Relaxed structures from a DFT study of interstitial Ni at the threading screw (c-type) dislocation in GaN (P63mc)

They can include metastable forms and reference structures, such as a clean host or a free molecule. Learned potentials proposed many of the starting structures, and made any amorphous part.

The defect in the dipole's cell (Ga336N336Ni, charge -1, net moment 1 μB), relaxed in r2SCAN:
673
Lattice="17.5781 -19.2567 2.5678 20.6375 19.2567 -2.5087 0 0 10.3674" pbc="T T T"
N 16.959 10.532 -1.354
N 15.373 13.302 -1.433
N 23.306 10.568 -1.287
N 24.892 13.337 -1.286
N 20.135 10.549 -1.244
N 18.547 13.307 -1.218
N 21.721 13.325 -1.172
N 20.118 16.085 -0.989
N 23.294 16.096 -1.007
Ga 13.742 8.7 -0.928
Ga 26.499 8.751 -0.838
Ga 15.338 11.457 -0.827
Ga 15.333 5.95 -0.656
Ga 16.93 8.704 -0.688
Ga 24.914 11.488 -0.714
Ga 24.892 5.999 -0.607
Ga 20.123 8.717 -0.587
Ga 23.313 8.735 -0.636
Ga 18.529 11.458 -0.634
Ga 21.722 11.474 -0.595
Ga 16.93 14.212 -0.621
Ga 18.525 5.964 -0.495
Ga 21.712 5.981 -0.477
Ga 20.122 14.216 -0.488
Ga 23.316 14.228 -0.516
N 4.258 3.244 -0.267
Ga 16.937 3.212 -0.314
Ga 20.117 3.225 -0.25
Ga 23.278 3.243 -0.289
Ga 18.511 16.969 -0.307
Ga 21.701 16.969 -0.256
N 32.839 3.167 -0.148
Ga 12.193 0.46 0.025
Ga 15.377 0.466 0.002
Ga 18.558 0.469 0.022
Ga 21.727 0.481 0.042
Ga 24.873 0.512 0.034
N 7.497 3.231 0.051
N 9.261 0.389 0.233
Ga 2.64 2.289 0.209
Ga 17.002 -2.286 0.335
Ga 5.83 2.286 0.342
Ga 34.443 2.255 0.304
Ga 23.375 -2.265 0.395
N 28.236 -3.164 0.466
Ga 13.821 -2.285 0.491
N 9.048 5.95 0.495
N 31.171 5.986 0.541
Ga 26.553 -2.229 0.613
N 10.613 8.702 0.685
Ga 24.975 -5.015 0.779
N 8.946 -3.144 0.784
N 10.734 3.214 0.805
Ga 32.813 4.977 0.832
N 29.64 8.753 0.789
N 7.428 -5.92 0.935
Ga 12.241 -5.024 0.922
Ga 10.632 -2.244 0.946
Ga 9.047 2.383 0.868
Ga 7.39 5.032 0.864
Ni 31.094 2.914 1.008
N 12.213 5.943 0.968
N 27.967 6.074 1.027
N 13.783 8.694 1.028
Ga 26.563 -7.782 1.069
N 31.36 -3.148 1.074
N 29.218 3.414 1.12
Ga 8.98 7.779 1.141
N 26.441 8.78 1.115
N 15.383 11.435 1.126
Ga 10.647 -7.77 1.166
Ga 28.148 -4.993 1.165
N 24.88 11.517 1.24
N 5.814 -3.162 1.314
N 15.359 5.918 1.3
N 24.858 5.978 1.346
N 16.952 8.683 1.266
N 23.29 8.732 1.317
N 18.549 11.452 1.317
N 16.982 14.202 1.328
Ga 29.734 -7.785 1.423
Ga 9.061 -4.983 1.377
N 34.52 -3.17 1.448
N 13.789 3.135 1.442
Ga 10.575 5.023 1.386
N 20.124 8.704 1.365
N 21.715 11.483 1.357
N 23.305 14.259 1.437
Ga 7.473 -7.765 1.526
Ga 29.736 -2.158 1.497
N 26.348 3.198 1.456
Ga 29.599 5.188 1.533
N 18.533 5.932 1.46
N 21.702 5.953 1.477
Ga 12.155 7.786 1.528
N 20.139 14.233 1.464
Ga 31.32 -5.019 1.63
N 16.953 3.165 1.643
Ga 28.068 7.879 1.622
Ga 13.749 10.535 1.625
N 18.565 16.993 1.645
N 7.162 -0.373 1.658
N 32.829 -0.329 1.733
N 28.203 0.401 1.738
N 20.12 3.181 1.705
N 23.266 3.192 1.667
N 21.723 17.004 1.696
Ga 5.873 -5.027 1.792
N 1.025 -0.406 1.817
N 4.166 -0.389 1.79
N 36.061 -0.399 1.84
Ga 15.336 7.781 1.835
Ga 26.502 10.6 1.751
Ga 15.364 13.256 1.796
Ga 7.397 -2.253 1.89
Ga 13.74 5.026 1.869
Ga 26.485 5.078 1.91
Ga 24.906 7.829 1.899
Ga 16.942 10.525 1.876
Ga 23.321 10.569 1.944
Ga 24.921 13.332 1.944
Ga 32.889 -2.262 2.049
N 29.535 -0.209 2.022
N 12.245 0.288 1.98
N 15.405 0.393 1.958
N 18.576 0.417 1.978
N 21.758 0.425 2
N 24.954 0.421 1.999
Ga 27.974 2.331 2.036
Ga 18.531 7.79 2.003
Ga 21.722 7.808 2.026
Ga 20.133 10.543 1.986
Ga 18.547 13.275 2.007
Ga 12.222 2.217 2.056
Ga 16.935 5.04 2.107
Ga 23.307 5.067 2.135
Ga 21.73 13.305 2.057
N 18.626 -16.02 2.222
Ga 4.248 -2.277 2.177
N 2.626 2.353 2.163
Ga 20.124 5.052 2.188
Ga 20.134 16.041 2.238
Ga 23.324 16.062 2.22
N 15.42 -16.037 2.263
N 17.01 -2.338 2.289
N 20.2 -2.328 2.275
Ga 8.803 0.342 2.305
Ga 15.367 2.286 2.327
N 5.808 2.379 2.29
N 34.422 2.391 2.27
N 13.834 -2.361 2.443
N 23.402 -2.324 2.355
Ga 31.292 0.77 2.422
Ga 18.541 2.298 2.417
Ga 21.711 2.308 2.434
Ga 24.863 2.321 2.36
N 16.996 -13.288 2.484
N 20.212 -13.282 2.496
N 18.608 -5.072 2.492
N 21.805 -5.064 2.538
N 13.759 -13.302 2.649
N 18.604 -10.548 2.601
N 17.005 -7.814 2.635
N 20.208 -7.807 2.617
N 15.415 -5.08 2.594
N 26.634 -2.341 2.593
Ga 2.599 0.464 2.564
Ga 5.716 0.474 2.574
Ga 34.46 0.479 2.569
Ga 37.649 0.457 2.615
N 23.425 -13.288 2.681
N 15.394 -10.556 2.687
N 21.812 -10.545 2.677
N 25.003 -5.052 2.735
Ga 16.997 -0.455 2.713
Ga 20.172 -0.448 2.723
Ga 17.027 -16.979 2.762
N 13.808 -7.814 2.808
N 23.408 -7.801 2.751
Ga 13.84 -0.46 2.761
Ga 23.36 -0.435 2.758
Ga 26.568 -0.431 2.778
N 8.963 2.268 2.824
N 7.42 5.059 2.817
N 32.847 5.153 2.801
N 25.012 -10.551 2.908
N 12.19 -10.531 2.933
N 12.231 -5.088 2.874
N 10.679 -2.421 2.905
N 31.134 2.615 2.915
Ga 18.602 -14.221 3.037
N 26.596 -7.8 3.024
Ga 18.61 -3.203 2.989
Ga 21.796 -3.191 3.025
Ga 4.204 3.214 2.958
Ga 15.4 -14.235 3.095
Ga 21.791 -14.219 3.132
N 10.607 -7.763 3.123
N 28.197 -5.061 3.12
Ga 15.44 -3.212 3.077
Ga 10.713 -0.535 3.11
N 9.025 7.763 3.099
Ga 17.008 -11.475 3.23
Ga 20.197 -11.466 3.231
Ga 17.023 -5.964 3.211
Ga 20.204 -5.953 3.186
Ga 24.995 -3.168 3.192
Ga 32.879 3.277 3.216
Ga 15.424 -8.725 3.348
Ga 18.609 -8.714 3.257
Ga 21.793 -8.707 3.319
Ga 23.386 -5.943 3.309
N 9.01 -4.987 3.337
Ga 7.376 3.179 3.263
N 10.622 4.968 3.348
Ga 13.813 -11.482 3.393
Ga 23.38 -11.467 3.394
N 29.778 -7.802 3.379
Ga 13.851 -5.975 3.396
Ga 12.3 -3.24 3.374
N 29.918 -2.442 3.441
Ga 24.97 -8.711 3.529
N 7.425 -7.741 3.483
N 29.591 5.161 3.465
N 12.197 7.747 3.486
Ga 12.235 -8.703 3.591
Ga 26.555 -5.949 3.589
N 31.409 -5.087 3.579
N 28.039 7.851 3.577
N 13.784 10.516 3.581
Ga 10.641 -11.453 3.724
Ga 10.654 -5.929 3.744
N 5.843 -4.974 3.749
Ga 28.193 -3.221 3.672
Ga 8.974 5.924 3.72
N 26.474 10.591 3.705
N 15.384 13.274 3.748
N 7.432 -2.169 3.848
N 13.788 4.981 3.826
Ga 31.29 5.987 3.775
N 15.369 7.756 3.79
N 16.964 10.52 3.829
Ga 9.058 -8.678 3.937
Ga 28.145 -8.713 3.853
N 26.447 5.067 3.868
N 24.882 7.816 3.853
Ga 10.566 8.695 3.912
N 20.144 10.536 3.938
N 23.309 10.565 3.897
N 24.894 13.338 3.898
Ga 29.745 -5.966 3.998
Ga 9.08 -3.163 3.988
N 33.014 -2.301 3.98
N 12.236 2.174 4.001
N 27.928 2.292 3.959
Ga 10.56 3.136 3.998
Ga 29.593 3.298 4.004
N 18.546 7.772 3.956
N 21.718 7.791 3.979
Ga 29.694 8.74 4.016
N 18.572 13.272 3.959
N 21.73 13.316 4.011
N 4.26 -2.23 4.132
Ga 29.786 -0.612 4.053
N 16.956 5.008 4.061
N 20.127 5.025 4.141
N 23.291 5.042 4.089
Ga 7.475 -5.921 4.163
Ga 12.146 5.929 4.196
N 20.142 16.065 4.192
N 23.303 16.092 4.176
Ga 31.393 -3.292 4.317
N 15.373 2.244 4.28
N 24.851 2.289 4.311
Ga 28.07 6.035 4.283
Ga 13.742 8.693 4.257
N 18.545 2.262 4.37
N 21.709 2.274 4.387
Ga 26.498 8.759 4.35
Ga 15.342 11.437 4.358
Ga 5.897 -3.172 4.54
N 31.392 0.423 4.523
N 2.661 0.505 4.516
N 5.858 0.537 4.506
N 34.56 0.507 4.513
Ga 15.334 5.946 4.528
Ga 16.933 8.695 4.497
Ga 23.316 8.733 4.548
Ga 24.914 11.49 4.472
N 37.703 0.496 4.567
Ga 24.903 5.998 4.572
Ga 20.128 8.709 4.597
Ga 18.54 11.435 4.55
Ga 21.726 11.467 4.588
Ga 16.96 14.152 4.562
N 17.013 -16.911 4.715
Ga 34.547 -3.252 4.663
N 13.773 -0.509 4.716
N 16.971 -0.492 4.667
N 20.152 -0.483 4.676
N 23.31 -0.479 4.71
N 26.408 -0.484 4.735
Ga 13.734 3.198 4.665
Ga 26.473 3.275 4.69
Ga 18.529 5.96 4.69
Ga 21.719 5.977 4.707
Ga 20.133 14.201 4.695
Ga 23.32 14.225 4.668
N 18.595 -3.226 4.944
Ga 32.974 -0.539 4.876
Ga 7.509 -0.403 4.898
Ga 28.025 0.532 4.945
N 4.265 3.245 4.915
Ga 16.941 3.211 4.871
Ga 20.127 3.224 4.936
Ga 23.3 3.246 4.898
Ga 18.537 16.935 4.875
Ga 21.713 16.962 4.927
N 15.407 -14.16 5.049
N 18.606 -14.169 4.991
N 15.39 -3.231 5.033
N 21.798 -3.223 4.982
Ga 1.07 -0.46 5.046
Ga 4.265 -0.448 5.024
N 21.801 -14.165 5.086
N 20.208 -5.963 5.14
Ga 36.109 -0.473 5.07
N 10.464 -0.405 5.089
N 17.006 -11.434 5.184
N 20.207 -11.435 5.184
N 18.608 -8.7 5.209
N 17.003 -5.964 5.165
N 25.005 -3.22 5.152
Ga 12.195 0.461 5.209
Ga 15.379 0.466 5.186
Ga 18.561 0.469 5.206
Ga 21.733 0.481 5.226
Ga 24.884 0.511 5.215
N 7.501 3.232 5.234
N 32.929 3.276 5.156
N 23.407 -11.45 5.347
N 13.806 -11.414 5.346
N 15.405 -8.695 5.302
N 21.811 -8.704 5.273
N 23.412 -5.965 5.266
N 12.165 -3.204 5.337
Ga 18.605 -16.047 5.447
N 13.794 -5.958 5.352
N 9.264 0.391 5.417
Ga 2.649 2.29 5.39
Ga 15.416 -16.047 5.472
N 12.197 -8.688 5.547
N 25.007 -8.723 5.485
N 26.604 -5.973 5.548
Ga 17.003 -2.284 5.519
Ga 20.19 -2.279 5.503
Ga 5.835 2.287 5.525
Ga 34.534 2.268 5.48
N 28.218 -3.212 5.627
Ga 23.377 -2.263 5.58
Ga 17.011 -13.299 5.712
Ga 20.193 -13.295 5.724
N 10.599 -11.428 5.684
N 10.589 -5.927 5.703
Ga 18.608 -5.034 5.722
Ga 13.823 -2.283 5.675
Ga 31.386 2.214 5.679
N 9.05 5.949 5.679
N 31.233 5.977 5.735
Ga 18.606 -10.543 5.831
N 28.19 -8.735 5.811
Ga 20.201 -7.786 5.847
Ga 15.424 -5.037 5.825
Ga 21.793 -5.028 5.767
Ga 26.556 -2.237 5.793
Ga 13.838 -13.277 5.865
Ga 23.374 -13.303 5.907
Ga 15.425 -10.538 5.915
Ga 21.79 -10.542 5.906
N 9.014 -8.68 5.893
Ga 17.017 -7.788 5.865
N 10.613 8.698 5.868
Ga 13.832 -7.787 6.039
Ga 23.385 -7.786 5.979
N 29.784 -5.971 5.956
Ga 24.973 -5.019 5.962
N 8.947 -3.141 5.968
N 10.737 3.214 5.989
N 29.679 3.182 5.98
Ga 7.392 5.032 6.048
Ga 32.893 5.047 6.02
N 29.654 8.737 5.973
Ga 24.972 -10.557 6.135
N 7.428 -5.915 6.119
Ga 12.242 -5.02 6.105
Ga 10.633 -2.242 6.129
Ga 9.05 2.385 6.053
Ga 12.238 -10.531 6.162
N 31.389 -3.206 6.25
N 12.215 5.941 6.152
N 28.066 5.968 6.229
N 13.785 8.689 6.212
Ga 26.558 -7.793 6.251
Ga 28.135 -5.03 6.344
Ga 8.98 7.777 6.325
N 26.476 8.739 6.303
N 15.386 11.423 6.311
Ga 10.648 -7.762 6.35
N 24.893 11.501 6.425
N 5.817 -3.161 6.498
N 15.362 5.915 6.485
N 24.897 5.955 6.528
N 16.956 8.677 6.451
N 23.305 8.721 6.502
N 18.556 11.439 6.503
N 21.722 11.475 6.542
N 16.995 14.171 6.515
Ga 29.733 -7.8 6.607
Ga 9.062 -4.98 6.561
N 34.59 -3.263 6.613
Ga 29.691 -2.309 6.639
N 13.793 3.134 6.626
N 26.531 3.171 6.64
Ga 10.577 5.023 6.571
Ga 29.717 4.993 6.62
N 18.541 5.928 6.644
N 20.132 8.696 6.55
N 20.143 14.225 6.649
N 23.309 14.253 6.621
Ga 7.472 -7.759 6.71
N 21.72 5.944 6.661
Ga 12.156 7.784 6.712
Ga 31.327 -5.061 6.817
N 33.082 -0.587 6.804
N 7.167 -0.372 6.843
N 16.962 3.163 6.827
Ga 28.109 7.813 6.799
Ga 13.749 10.531 6.81
N 18.562 16.974 6.83
N 28.246 0.386 6.9
N 20.142 3.178 6.89
N 23.327 3.185 6.851
Ga 26.516 10.574 6.932
N 21.722 17 6.881
Ga 5.874 -5.025 6.976
N 1.05 -0.416 7
N 4.176 -0.391 6.974
N 36.12 -0.44 7.026
Ga 15.338 7.778 7.019
Ga 15.367 13.245 6.981
Ga 7.399 -2.252 7.073
N 15.408 0.393 7.142
Ga 13.743 5.025 7.053
Ga 26.527 5.055 7.101
Ga 24.922 7.812 7.081
Ga 16.946 10.519 7.061
Ga 23.329 10.561 7.128
Ga 24.926 13.323 7.127
Ga 32.975 -2.422 7.228
N 29.493 -0.382 7.167
N 12.247 0.287 7.164
N 18.582 0.417 7.162
N 21.769 0.426 7.183
N 24.974 0.416 7.176
Ga 12.224 2.216 7.241
Ga 28.224 2.324 7.181
Ga 18.536 7.786 7.188
Ga 21.731 7.801 7.21
Ga 20.14 10.536 7.171
Ga 18.555 13.262 7.196
Ga 21.735 13.299 7.242
N 2.651 2.351 7.346
Ga 16.939 5.039 7.291
Ga 23.33 5.06 7.32
N 15.46 -16.006 7.422
N 18.643 -16.013 7.4
Ga 4.253 -2.278 7.361
Ga 31.45 0.158 7.385
N 34.632 2.308 7.424
Ga 20.135 5.05 7.372
Ga 20.135 16.036 7.423
Ga 23.324 16.059 7.404
N 17.012 -2.337 7.473
N 20.202 -2.325 7.459
N 23.404 -2.319 7.539
Ga 8.807 0.343 7.489
N 31.753 2.021 7.543
Ga 15.372 2.286 7.51
Ga 24.951 2.317 7.526
N 5.818 2.38 7.474
N 13.834 -2.362 7.627
Ga 18.554 2.298 7.599
Ga 21.745 2.309 7.614
N 17.015 -13.279 7.668
N 20.22 -13.279 7.679
N 18.609 -5.069 7.676
N 21.806 -5.061 7.721
Ga 2.613 0.462 7.748
N 13.814 -13.263 7.826
N 18.611 -10.543 7.784
N 17.01 -7.808 7.819
N 20.21 -7.804 7.8
N 15.416 -5.079 7.778
N 26.637 -2.341 7.771
Ga 34.512 0.409 7.75
Ga 37.678 0.447 7.794
Ga 5.722 0.475 7.758
Ga 17.049 -16.969 7.935
N 23.427 -13.288 7.864
N 15.408 -10.541 7.87
N 21.815 -10.543 7.86
N 23.408 -7.801 7.934
N 25.001 -5.053 7.918
Ga 13.841 -0.461 7.944
Ga 17 -0.454 7.896
Ga 20.179 -0.445 7.906
Ga 23.371 -0.429 7.942
N 13.81 -7.812 7.993
Ga 26.579 -0.424 7.959
N 8.967 2.27 8.009
N 7.422 5.061 8.002
N 32.844 5.072 7.973
N 25.011 -10.555 8.091
N 12.198 -10.532 8.12
N 12.231 -5.089 8.057
N 10.679 -2.422 8.089
Ga 4.217 3.215 8.144
Ga 18.614 -14.218 8.222
N 26.59 -7.814 8.207
Ga 18.612 -3.201 8.173
Ga 21.798 -3.188 8.209
Ga 33.088 3.189 8.229
Ga 15.429 -14.223 8.282
Ga 21.795 -14.219 8.316
N 10.607 -7.767 8.307
N 28.176 -5.102 8.302
Ga 15.44 -3.211 8.261
Ga 10.714 -0.536 8.295
N 9.027 7.767 8.283
Ga 17.017 -11.468 8.413
Ga 20.201 -11.463 8.414
Ga 18.611 -8.711 8.44
Ga 17.025 -5.96 8.395
Ga 20.205 -5.951 8.37
Ga 24.994 -3.166 8.373
Ga 7.381 3.18 8.447
Ga 15.43 -8.717 8.533
Ga 21.793 -8.706 8.503
Ga 23.384 -5.942 8.493
N 9.01 -4.989 8.521
N 10.622 4.97 8.532
Ga 13.832 -11.461 8.579
Ga 23.38 -11.469 8.578
N 29.777 -7.813 8.563
Ga 13.851 -5.974 8.58
Ga 12.3 -3.241 8.558
N 29.875 -2.586 8.569
N 29.557 5.017 8.602
Ga 24.965 -8.718 8.714
N 7.43 -7.75 8.668
N 12.197 7.751 8.67
Ga 12.236 -8.705 8.776
Ga 26.539 -5.97 8.779
N 31.411 -5.117 8.767
N 28.044 7.827 8.751
N 13.784 10.527 8.766
Ga 10.649 -11.468 8.917
Ga 10.653 -5.933 8.928
N 5.845 -4.978 8.933
Ga 28.151 -3.275 8.872
Ga 8.976 5.927 8.904
Ga 31.242 5.908 8.947
N 26.477 10.583 8.885
Ga 28.142 -8.719 9.038
N 7.431 -2.17 9.032
N 13.787 4.983 9.01
N 15.368 7.761 8.974
N 24.88 7.813 9.035
Ga 9.06 -8.692 9.12
N 27.852 2.25 9.135
N 26.428 5.05 9.055
N 18.542 7.778 9.14
Ga 10.567 8.701 9.096
Ga 29.741 -5.977 9.182
Ga 9.079 -3.165 9.173
N 33.029 -2.384 9.178
Ga 29.655 -0.781 9.153
N 12.236 2.174 9.185
Ga 10.56 3.137 9.181
N 16.954 5.01 9.245
N 21.713 7.796 9.162
Ga 29.694 8.722 9.2
Ga 7.476 -5.927 9.347
N 4.259 -2.231 9.316
N 31.388 -0.033 9.33
N 20.122 5.027 9.324
N 23.282 5.042 9.273
Ga 31.165 1.832 9.392
Ga 12.146 5.932 9.379
Ga 28.062 6.013 9.444
Ga 31.378 -3.314 9.501
N 15.371 2.244 9.463
N 24.806 2.271 9.471
N 18.539 2.262 9.552
N 21.692 2.271 9.565
Ga 29.387 3.321 9.603
Ga 5.896 -3.174 9.724
N 2.652 0.503 9.701
N 5.853 0.537 9.691
N 34.5 0.454 9.711
N 37.685 0.489 9.75
Ga 13.733 3.199 9.848
N 17.08 -16.923 9.891
Ga 34.555 -3.284 9.861
N 13.771 -0.51 9.9
N 16.969 -0.493 9.851
N 20.148 -0.485 9.86
N 23.303 -0.482 9.894
N 26.395 -0.485 9.921
Ga 26.405 3.257 9.874
N 18.593 -3.228 10.128
Ga 32.947 -0.604 10.129
Ga 7.505 -0.405 10.082
Ga 28.025 0.51 10.149
N 15.415 -14.178 10.242
N 18.614 -14.169 10.177
N 15.388 -3.234 10.217
N 21.796 -3.224 10.165
Ga 1.059 -0.462 10.229
Ga 36.09 -0.482 10.248
Ga 4.259 -0.448 10.209
N 21.806 -14.163 10.27
N 17.001 -5.967 10.349
N 20.207 -5.963 10.324
N 25.007 -3.219 10.334
N 10.462 -0.406 10.273
N 17.006 -11.436 10.367
N 20.208 -11.433 10.368
N 18.607 -8.701 10.394
N 23.413 -5.963 10.449
N 13.8 -11.444 10.535
N 23.409 -11.447 10.532
N 15.4 -8.705 10.488
N 21.811 -8.702 10.457
N 13.792 -5.965 10.537
N 12.164 -3.206 10.522
Ga 18.639 -16.048 10.634
Ga 15.512 -16.065 10.675
N 12.192 -8.707 10.733
N 25.01 -8.718 10.671
N 26.612 -5.958 10.738
Ga 20.188 -2.28 10.687
Ga 17.014 -13.299 10.897
Ga 20.197 -13.292 10.909
N 10.593 -11.483 10.875
N 10.588 -5.933 10.887
Ga 18.606 -5.036 10.906
Ga 18.605 -10.543 11.015
N 28.192 -8.728 10.995
Ga 17.014 -7.793 11.05
Ga 20.2 -7.787 11.031
Ga 15.422 -5.041 11.009
Ga 21.793 -5.029 10.951
Ga 13.825 -13.309 11.061
Ga 23.377 -13.3 11.091
Ga 15.418 -10.551 11.101
Ga 21.791 -10.541 11.09
N 9.015 -8.696 11.077
N 29.785 -5.953 11.14
Ga 13.827 -7.796 11.223
Ga 23.386 -7.784 11.164
Ga 12.227 -10.557 11.345
Ga 24.975 -10.552 11.32
